Relaxed structures from a DFT study of Ni on Si's site at the Frank partial of interstitial type in Si (Fd-3m)

They can include metastable forms and reference structures, such as a clean host or a free molecule. Learned potentials proposed many of the starting structures, and made any amorphous part.

The defect in the dipole's cell (NiSi623), relaxed in r2SCAN:
624
Lattice="20.0514 -20.3168 -0.0005 20.2121 20.3168 -0.0013 0 0 15.3992" pbc="T T T"
Si 25.356 -12.398 0.017
Si 25.375 -10.054 0.048
Si 18.656 -9.754 0.02
Si 14.124 -9.155 0.01
Si 20.906 -9.006 0.035
Si 14.143 -6.764 0.045
Si 25.574 6.793 0.034
Si 18.8 9.018 0.033
Si 25.584 9.185 0
Si 21.048 9.769 0.014
Si 14.328 12.4 0.017
Si 27.662 -9.529 0.087
Si 27.662 -7.147 0.094
Si 20.941 -6.653 0.069
Si 29.925 -6.565 0.095
Si 23.224 -5.965 0.081
Si 16.38 -5.894 0.064
Si 29.958 -4.173 0.113
Si 23.288 -3.585 0.111
Si 16.397 -3.514 0.111
Si 25.591 -2.892 0.12
Si 11.804 -2.811 0.12
Si 18.68 -2.736 0.114
Si 21.06 2.749 0.11
Si 27.929 2.892 0.105
Si 23.34 3.528 0.097
Si 16.461 3.6 0.128
Si 23.342 5.911 0.055
Si 16.5 5.976 0.09
Si 9.777 6.553 0.123
Si 18.78 6.666 0.069
Si 12.042 7.134 0.108
Si 12.038 9.515 0.088
Si 14.32 10.054 0.051
Si 25.724 -0.469 0.179
Si 18.74 -0.365 0.176
Si 21.024 0.376 0.166
Si 14.172 2.891 0.159
Si 9.755 4.157 0.172
Si 28.039 0.414 0.278
Si 14.183 0.471 0.272
Si 11.917 -0.296 0.425
Si 31.364 1.406 1.432
Si 8.283 -1.337 1.475
Si 5.993 -1.137 1.604
Si 33.618 -1.098 1.649
Si 35.743 -1.944 1.748
Si 5.934 1.125 1.662
Si 33.634 1.173 1.676
Si 3.822 1.953 1.749
Si 22.054 18.35 1.742
Si 19.704 -19.147 1.766
Si 6.38 -4.763 1.845
Si 8.499 -3.632 1.843
Si 37.763 1.98 1.752
Si 22.118 16.008 1.84
Si 19.901 19.157 1.762
Si 24.109 -16.065 1.876
Si 17.548 -15.994 1.853
Si 19.745 -15.205 1.866
Si 26.44 -13.257 1.941
Si 13.095 -13.178 1.884
Si 19.752 -12.872 1.904
Si 15.275 -12.212 1.9
Si 21.988 -12.145 1.921
Si 15.285 -9.858 1.932
Si 10.814 -9.561 1.901
Si 17.513 -9.008 1.948
Si 10.861 -7.183 1.894
Si 33.317 -4.727 1.896
Si 35.612 -4.25 1.874
Si 31.224 3.689 1.875
Si 6.356 4.735 1.9
Si 33.318 4.82 1.859
Si 28.847 7.234 1.901
Si 22.199 9.03 1.941
Si 28.891 9.61 1.9
Si 24.425 9.892 1.923
Si 17.7 12.152 1.917
Si 24.429 12.25 1.888
Si 19.934 12.882 1.898
Si 26.612 13.228 1.87
Si 13.246 13.263 1.942
Si 19.924 15.213 1.859
Si 28.741 -10.448 2.017
Si 22.016 -9.809 1.957
Si 24.293 -9.183 1.975
Si 30.998 -7.499 2.012
Si 24.324 -6.818 2.004
Si 17.535 -6.647 1.984
Si 26.606 -6.204 2.021
Si 12.985 -6.025 1.973
Si 19.8 -5.874 1.996
Si 26.665 -3.797 2.043
Si 12.975 -3.591 2.034
Si 19.843 -3.51 2.031
Si 22.139 -2.782 2.037
Si 15.239 -2.735 2.043
Si 24.51 2.749 2.022
Si 19.901 3.527 2.031
Si 26.753 3.636 2.019
Si 19.925 5.891 1.995
Si 26.732 6.068 1.967
Si 13.11 6.2 2.037
Si 22.188 6.667 1.976
Si 15.391 6.822 2.012
Si 8.694 7.489 2.033
Si 15.409 9.186 1.978
Si 17.684 9.816 1.955
Si 10.956 10.437 2.013
Si 28.949 -3.16 2.071
Si 22.216 -0.407 2.07
Si 24.522 0.347 2.081
Si 17.592 0.42 2.107
Si 17.61 2.796 2.054
Si 10.791 3.15 2.132
Si 13.073 3.793 2.074
Si 15.319 -0.34 2.167
Si 29.019 -0.718 2.252
Si 10.87 0.713 2.428
Si 8.811 -0.068 3.339
Si 30.949 0.188 3.369
Si 5.011 -1.926 3.551
Si 32.536 -1.558 3.635
Si 7.131 1.594 3.585
Si 34.633 1.953 3.6
Si 20.726 -18.344 3.695
Si 2.852 -1.16 3.656
Si 36.779 -1.144 3.669
Si 2.816 1.154 3.674
Si 36.781 1.173 3.682
Si 18.875 18.354 3.685
Si 20.82 -16.002 3.787
Si 23.039 -15.266 3.804
Si 16.464 -15.22 3.786
Si 23.076 -12.952 3.843
Si 16.434 -12.898 3.822
Si 18.647 -12.094 3.834
Si 11.962 -10.217 3.827
Si 9.709 -6.533 3.809
Si 5.174 -4.215 3.761
Si 9.726 -4.143 3.792
Si 32.261 -3.856 3.823
Si 7.438 3.877 3.822
Si 29.989 4.199 3.801
Si 34.508 4.247 3.777
Si 29.995 6.582 3.818
Si 32.13 7.737 3.81
Si 27.742 10.261 3.825
Si 21.048 12.111 3.826
Si 27.784 12.625 3.802
Si 23.259 12.922 3.81
Si 16.609 12.956 3.84
Si 23.217 15.244 3.77
Si 16.633 15.27 3.802
Si 18.848 16.01 3.78
Si 25.357 -12.395 3.866
Si 25.377 -10.051 3.899
Si 18.657 -9.753 3.87
Si 27.663 -9.524 3.938
Si 14.125 -9.155 3.86
Si 20.907 -9.006 3.885
Si 27.664 -7.14 3.947
Si 14.144 -6.764 3.894
Si 20.938 -6.654 3.918
Si 23.219 -5.967 3.931
Si 16.381 -5.893 3.913
Si 27.936 2.848 3.941
Si 23.34 3.526 3.94
Si 23.342 5.91 3.903
Si 16.501 5.976 3.939
Si 18.781 6.666 3.917
Si 25.57 6.798 3.887
Si 18.8 9.018 3.882
Si 25.582 9.19 3.853
Si 12.038 9.517 3.936
Si 21.048 9.769 3.863
Si 14.322 10.051 3.901
Si 14.331 12.396 3.865
Si 29.929 -6.559 3.953
Si 29.951 -4.159 3.986
Si 23.277 -3.59 3.96
Si 16.4 -3.513 3.959
Si 25.57 -2.886 3.973
Si 11.803 -2.811 3.97
Si 18.684 -2.735 3.96
Si 25.623 -0.463 4.047
Si 18.753 -0.364 4.013
Si 21.046 0.376 3.993
Si 21.061 2.749 3.956
Si 14.172 2.89 4.007
Si 16.461 3.6 3.976
Si 9.754 4.156 4.022
Si 9.776 6.553 3.973
Si 12.041 7.135 3.958
Si 27.914 0.319 4.15
Si 14.182 0.47 4.12
Si 11.917 -0.297 4.274
Si 8.276 -1.338 5.327
Si 31.381 1.383 5.393
Si 5.985 -1.136 5.457
Si 5.925 1.125 5.516
Si 33.667 1.165 5.511
Si 19.722 -19.148 5.625
Si 35.827 -1.946 5.617
Si 33.724 -1.099 5.571
Si 3.809 1.951 5.606
Si 37.789 1.98 5.615
Si 22.05 18.349 5.589
Si 19.896 19.157 5.611
Si 24.106 -16.067 5.727
Si 17.552 -15.993 5.706
Si 19.748 -15.204 5.718
Si 13.086 -13.191 5.734
Si 10.861 -7.186 5.744
Si 6.378 -4.763 5.698
Si 33.327 -4.733 5.75
Si 35.621 -4.249 5.727
Si 8.498 -3.632 5.694
Si 31.197 3.683 5.716
Si 6.353 4.734 5.75
Si 33.314 4.802 5.713
Si 28.845 7.227 5.749
Si 28.891 9.605 5.749
Si 24.427 12.252 5.74
Si 19.934 12.883 5.748
Si 26.612 13.228 5.724
Si 19.925 15.215 5.71
Si 22.119 16.009 5.69
Si 26.439 -13.257 5.791
Si 19.753 -12.872 5.756
Si 15.269 -12.222 5.751
Si 21.988 -12.146 5.772
Si 15.28 -9.865 5.782
Si 22.015 -9.81 5.807
Si 10.814 -9.565 5.751
Si 24.291 -9.184 5.825
Si 17.509 -9.012 5.798
Si 17.531 -6.651 5.834
Si 12.985 -6.027 5.823
Si 19.795 -5.878 5.846
Si 19.925 5.89 5.844
Si 26.731 6.051 5.811
Si 22.188 6.666 5.825
Si 22.198 9.03 5.791
Si 15.411 9.184 5.828
Si 17.685 9.815 5.805
Si 24.424 9.894 5.775
Si 17.701 12.151 5.768
Si 13.252 13.256 5.79
Si 28.742 -10.448 5.867
Si 31.002 -7.5 5.866
Si 24.318 -6.82 5.854
Si 26.599 -6.205 5.873
Si 26.643 -3.796 5.897
Si 12.976 -3.591 5.883
Si 19.835 -3.514 5.881
Si 28.92 -3.153 5.941
Si 22.127 -2.787 5.887
Si 15.241 -2.735 5.891
Si 22.177 -0.41 5.928
Si 17.597 0.419 5.948
Si 24.496 2.749 5.872
Si 17.61 2.796 5.901
Si 19.9 3.525 5.878
Si 26.752 3.611 5.859
Si 13.074 3.792 5.923
Si 13.111 6.199 5.885
Si 15.392 6.821 5.861
Si 8.693 7.489 5.883
Si 10.957 10.436 5.864
Si 15.323 -0.341 6.012
Si 24.458 0.35 5.955
Si 10.792 3.149 5.981
Si 28.854 -0.709 6.198
Si 10.873 0.712 6.276
Si 8.814 -0.068 7.186
Si 30.853 0.08 7.235
Si 4.998 -1.923 7.404
Si 7.136 1.594 7.431
Si 32.523 -1.583 7.483
Si 2.836 -1.16 7.514
Si 36.814 -1.141 7.549
Si 2.804 1.154 7.537
Si 36.781 1.173 7.535
Si 34.63 1.95 7.461
Si 20.712 -18.348 7.568
Si 20.816 -16.005 7.641
Si 16.463 -15.225 7.639
Si 5.17 -4.212 7.612
Si 9.727 -4.145 7.642
Si 34.505 4.243 7.634
Si 23.214 15.246 7.623
Si 18.85 16.011 7.633
Si 18.901 18.354 7.552
Si 23.036 -15.269 7.656
Si 23.073 -12.955 7.694
Si 16.431 -12.903 7.673
Si 25.354 -12.399 7.717
Si 18.643 -12.098 7.685
Si 11.96 -10.224 7.678
Si 25.373 -10.055 7.749
Si 18.653 -9.757 7.72
Si 14.122 -9.159 7.711
Si 20.902 -9.011 7.735
Si 14.142 -6.768 7.745
Si 9.71 -6.536 7.659
Si 32.25 -3.877 7.672
Si 7.439 3.877 7.67
Si 29.967 4.18 7.656
Si 29.991 6.569 7.667
Si 25.572 6.789 7.734
Si 32.126 7.728 7.662
Si 18.799 9.017 7.733
Si 25.584 9.182 7.701
Si 21.047 9.769 7.714
Si 27.746 10.251 7.678
Si 21.045 12.111 7.678
Si 14.334 12.395 7.716
Si 27.787 12.618 7.654
Si 23.256 12.924 7.661
Si 16.612 12.955 7.692
Si 16.636 15.27 7.655
Si 27.659 -9.529 7.787
Si 27.658 -7.146 7.796
Si 20.931 -6.659 7.768
Si 29.922 -6.566 7.803
Si 23.21 -5.973 7.782
Si 16.378 -5.896 7.763
Si 29.938 -4.168 7.838
Si 23.259 -3.597 7.813
Si 16.396 -3.516 7.809
Si 25.545 -2.89 7.83
Si 11.805 -2.812 7.819
Si 18.677 -2.738 7.81
Si 21.017 0.375 7.85
Si 21.054 2.748 7.806
Si 27.905 2.829 7.8
Si 23.332 3.527 7.792
Si 16.463 3.598 7.826
Si 23.34 5.91 7.753
Si 16.501 5.975 7.789
Si 9.777 6.552 7.822
Si 18.781 6.665 7.768
Si 12.043 7.131 7.806
Si 12.04 9.512 7.784
Si 14.323 10.05 7.75
Si 25.545 -0.467 7.924
Si 18.736 -0.366 7.866
Si 14.173 2.89 7.857
Si 9.755 4.156 7.871
Si 14.188 0.469 7.968
Si 11.921 -0.298 8.123
Si 27.802 0.304 8.056
Si 8.279 -1.338 9.172
Si 31.352 1.353 9.234
Si 5.989 -1.136 9.303
Si 33.699 -1.107 9.425
Si 5.936 1.125 9.363
Si 33.634 1.156 9.36
Si 19.682 -19.147 9.494
Si 6.378 -4.762 9.545
Si 8.499 -3.632 9.542
Si 35.808 -1.943 9.475
Si 3.823 1.952 9.453
Si 37.733 1.972 9.5
Si 22.116 16.01 9.543
Si 22.041 18.352 9.455
Si 19.885 19.158 9.489
Si 24.108 -16.066 9.576
Si 17.541 -16 9.564
Si 19.739 -15.21 9.571
Si 26.439 -13.259 9.64
Si 13.081 -13.203 9.586
Si 19.746 -12.878 9.607
Si 15.263 -12.229 9.601
Si 21.982 -12.151 9.622
Si 15.277 -9.871 9.633
Si 10.813 -9.571 9.602
Si 17.505 -9.017 9.649
Si 10.86 -7.19 9.594
Si 33.325 -4.737 9.601
Si 35.616 -4.248 9.576
Si 31.187 3.655 9.559
Si 6.355 4.733 9.599
Si 33.302 4.787 9.567
Si 28.851 7.204 9.61
Si 22.198 9.029 9.641
Si 28.894 9.589 9.604
Si 24.424 9.891 9.621
Si 17.699 12.153 9.622
Si 24.428 12.249 9.588
Si 19.932 12.884 9.6
Si 26.61 13.229 9.57
Si 13.251 13.253 9.641
Si 19.923 15.216 9.564
Si 28.741 -10.452 9.716
Si 22.009 -9.815 9.657
Si 24.285 -9.19 9.675
Si 31.003 -7.513 9.709
Si 24.311 -6.827 9.703
Si 17.527 -6.655 9.685
Si 26.591 -6.213 9.722
Si 12.984 -6.029 9.673
Si 19.79 -5.883 9.697
Si 26.631 -3.806 9.745
Si 12.976 -3.593 9.734
Si 19.826 -3.519 9.733
Si 22.115 -2.791 9.741
Si 15.24 -2.736 9.743
Si 24.48 2.745 9.726
Si 19.899 3.525 9.731
Si 26.737 3.608 9.717
Si 19.925 5.889 9.695
Si 26.727 6.046 9.664
Si 13.111 6.199 9.736
Si 22.187 6.666 9.676
Si 15.392 6.821 9.711
Si 8.693 7.486 9.732
Si 15.41 9.185 9.679
Si 17.685 9.816 9.656
Si 10.958 10.428 9.71
Si 28.906 -3.164 9.789
Si 22.14 -0.414 9.788
Si 24.402 0.347 9.82
Si 17.596 0.419 9.806
Si 17.609 2.795 9.754
Si 10.793 3.149 9.83
Si 13.074 3.792 9.773
Si 15.322 -0.341 9.866
Si 28.831 -0.722 10.046
Si 10.875 0.712 10.124
Si 8.816 -0.071 11.034
Si 30.807 0.095 11.121
Si 5.012 -1.926 11.252
Si 32.483 -1.573 11.338
Si 7.14 1.593 11.282
Si 20.728 -18.347 11.405
Si 2.853 -1.16 11.363
Si 36.749 -1.146 11.431
Si 2.818 1.153 11.378
Si 36.684 1.169 11.417
Si 34.498 1.916 11.371
Si 18.853 18.359 11.421
Si 20.819 -16.005 11.489
Si 23.038 -15.268 11.504
Si 16.442 -15.238 11.492
Si 23.073 -12.955 11.543
Si 16.419 -12.913 11.525
Si 18.634 -12.105 11.535
Si 11.961 -10.229 11.528
Si 9.709 -6.534 11.506
Si 5.172 -4.214 11.461
Si 9.727 -4.143 11.49
Si 32.248 -3.873 11.519
Si 7.44 3.877 11.52
Si 29.981 4.128 11.52
Si 34.48 4.22 11.495
Si 30.005 6.537 11.528
Si 32.125 7.721 11.514
Si 25.583 9.185 11.55
Si 27.742 10.257 11.521
Si 21.047 12.11 11.527
Si 27.785 12.622 11.499
Si 23.258 12.922 11.509
Si 16.606 12.959 11.544
Si 23.216 15.244 11.471
Si 16.629 15.275 11.508
Si 18.842 16.013 11.485
Si 25.354 -12.401 11.566
Si 25.372 -10.059 11.597
Si 18.648 -9.763 11.57
Si 27.657 -9.535 11.636
Si 14.122 -9.161 11.561
Si 20.898 -9.016 11.585
Si 27.657 -7.155 11.642
Si 14.142 -6.769 11.595
Si 20.927 -6.664 11.618
Si 29.924 -6.588 11.642
Si 23.206 -5.98 11.632
Si 16.378 -5.897 11.614
Si 27.9 2.811 11.646
Si 23.333 3.528 11.65
Si 23.339 5.91 11.606
Si 16.501 5.976 11.639
Si 18.78 6.665 11.618
Si 25.57 6.793 11.583
Si 18.8 9.017 11.583
Si 12.039 9.513 11.636
Si 21.048 9.768 11.563
Si 14.321 10.052 11.601
Si 14.329 12.397 11.571
Si 29.942 -4.202 11.665
Si 23.254 -3.605 11.663
Si 16.396 -3.516 11.661
Si 25.538 -2.904 11.679
Si 11.805 -2.811 11.669
Si 18.678 -2.738 11.665
Si 18.738 -0.366 11.727
Si 21.021 0.376 11.721
Si 21.054 2.748 11.661
Si 14.173 2.89 11.707
Si 16.462 3.6 11.677
Si 9.756 4.156 11.721
Si 9.777 6.552 11.672
Si 12.042 7.132 11.657
Si 25.516 -0.485 11.762
Si 14.185 0.47 11.82
Si 27.758 0.283 11.878
Si 11.919 -0.297 11.973
Si 8.284 -1.338 13.023
Si 5.994 -1.137 13.153
Si 5.936 1.125 13.213
Si 19.704 -19.149 13.322
Si 33.553 -1.123 13.348
Si 33.431 1.142 13.274
Si 31.079 1.17 13.338
Si 3.824 1.953 13.301
Si 37.762 1.974 13.315
Si 22.053 18.348 13.295
Si 19.901 19.156 13.323
Si 24.109 -16.065 13.426
Si 17.547 -15.999 13.406
Si 19.743 -15.207 13.417
Si 13.07 -13.218 13.44
Si 10.813 -9.565 13.448
Si 10.86 -7.186 13.442
Si 6.38 -4.763 13.394
Si 35.603 -4.244 13.427
Si 8.5 -3.632 13.392
Si 35.7 -1.93 13.355
Si 31.16 3.563 13.449
Si 6.356 4.734 13.449
Si 33.268 4.762 13.42
Si 28.849 7.221 13.444
Si 28.892 9.601 13.444
Si 24.428 12.25 13.438
Si 19.933 12.882 13.448
Si 26.611 13.228 13.419
Si 19.923 15.214 13.41
Si 22.117 16.007 13.391
Si 26.439 -13.258 13.49
Si 19.749 -12.876 13.455
Si 15.254 -12.235 13.452
Si 21.984 -12.149 13.471
Si 15.275 -9.875 13.483
Si 22.011 -9.814 13.507
Si 24.287 -9.191 13.524
Si 17.505 -9.018 13.499
Si 17.529 -6.655 13.535
Si 12.984 -6.027 13.522
Si 19.794 -5.881 13.548
Si 33.313 -4.725 13.459
Si 19.924 5.891 13.546
Si 26.732 6.056 13.509
Si 22.187 6.667 13.527
Si 22.198 9.03 13.491
Si 15.409 9.186 13.528
Si 17.684 9.815 13.505
Si 24.424 9.892 13.472
Si 17.699 12.152 13.469
Si 13.242 13.263 13.493
Si 28.741 -10.452 13.565
Si 30.998 -7.511 13.564
Si 24.315 -6.828 13.552
Si 26.595 -6.22 13.569
Si 26.646 -3.817 13.585
Si 12.975 -3.591 13.584
Si 19.834 -3.516 13.585
Si 28.927 -3.182 13.594
Si 22.127 -2.787 13.595
Si 15.239 -2.735 13.593
Si 24.498 2.746 13.578
Si 17.609 2.796 13.605
Si 19.899 3.526 13.583
Si 26.75 3.621 13.561
Si 13.074 3.793 13.623
Si 13.11 6.2 13.586
Si 15.391 6.822 13.562
Si 8.693 7.486 13.582
Si 10.956 10.43 13.563
Si 28.961 -0.743 13.721
Si 22.176 -0.411 13.654
Si 15.318 -0.34 13.718
Si 24.459 0.345 13.69
Si 17.591 0.42 13.66
Si 10.792 3.15 13.681
Si 10.874 0.713 13.975
Si 8.816 -0.07 14.886
Si 5.013 -1.925 15.1
Si 7.14 1.593 15.132
Si 34.572 1.934 15.142
Si 20.727 -18.345 15.247
Si 32.195 -1.462 15.216
Si 2.854 -1.16 15.208
Si 36.781 -1.147 15.242
Ni 30.406 0.077 15.213
Si 2.816 1.153 15.224
Si 36.738 1.169 15.22
Si 18.876 18.352 15.247
Si 20.82 -16.003 15.337
Si 16.455 -15.227 15.333
Si 5.173 -4.214 15.31
Si 9.727 -4.144 15.341
Si 34.499 4.232 15.325
Si 27.786 12.621 15.349
Si 23.216 15.243 15.321
Si 18.844 16.009 15.331
Si 23.039 -15.267 15.353
Si 23.075 -12.953 15.392
Si 16.429 -12.903 15.37
Si 18.643 -12.097 15.383
Si 11.962 -10.215 15.376
Si 9.71 -6.534 15.357
Si 32.272 -3.802 15.375
Si 7.44 3.877 15.37
Si 29.986 4.212 15.371
Si 29.998 6.591 15.369
Si 32.128 7.741 15.363
Si 27.744 10.256 15.37
Si 21.047 12.111 15.376
Si 23.259 12.922 15.359
Si 16.607 12.957 15.39
Si 16.628 15.272 15.35
